Computed properties of FrCuS (Cmcm)

The starting structure is a guess, made by putting other elements into another crystal's structure, with its cell estimated from like compounds, by learned potentials and a fit to DFT's volumes.

Method
r2SCAN: meta-GGA DFT (our DFT code), gave the structure
HSE06: hybrid DFT (our DFT code), at the r2SCAN geometry
PBEsol: plane-wave DFT (our DFT code), relaxed for itself

Computing times, on virtual CPUs of a shared AMD EPYC server
Method | k-points | One run
r2SCAN (our DFT code) | 5×5×5 | 56 s on 1 CPU
PBEsol (our DFT code) | 5×5×5 | 34 s on 1 CPU
rMS-RPBEl (VASP) | 5×5×5 | not given
r2SCAN+rVV10 (our DFT code) | 5×5×5 | 21 s on 1 CPU
HSE06 (our DFT code) | 3×3×3 | 52 s on 1 CPU
DD-r2SCANH (VASP) | 3×3×3 | not given
One run is the wall time to compute the 6-atom cell from scratch, at fixed geometry with those k-points, plus any analysis of its bands, orbitals and charges, which differs between methods. One run of DD-r2SCANH (VASP) leaves out the run for its permittivity.

The formation energy's elemental references include the S8 molecule.

Structure
The crystal is orthorhombic (Cmcm). Its primitive cell in extended XYZ format, in Å:
6
Lattice="2.7321 -7.5443 0 2.7321 7.5443 0 0 0 5.1329" pbc="T T T"
S 2.732 -5.825 1.283
S 2.732 5.825 3.85
Cu 0 0 0
Cu 0 0 2.566
Fr 2.732 -2.211 1.283
Fr 2.732 2.211 3.85

Properties
Band gap (eV): r2SCAN gives 1.78, HSE06 gives 2.60, PBEsol gives 1.44
Formation energy (eV/atom): r2SCAN gives −0.878, PBEsol gives −0.719
Volume per atom (Å³): r2SCAN gives 35.27, PBEsol gives 33.71
Mean static permittivity: r2SCAN gives 7.4, PBEsol gives 8.3
Bulk modulus (GPa): PBEsol gives 18

In r2SCAN the gap is direct; the valence edge is mainly Cu d; the conduction edge is mainly Cu p and Fr d. The hybrid DD-r2SCANH in the program VASP disagrees on the band gap, giving 3.48 eV. rMS-RPBEl in the program VASP disagrees on the volume per atom, giving 38.01 Å³.

Stability
At 0 K, r2SCAN finds no imaginary vibration at the zone centre, though the machine-learned potential PET-MAD-S 1.6+D3(BJ) finds almost no stiffness against one strain.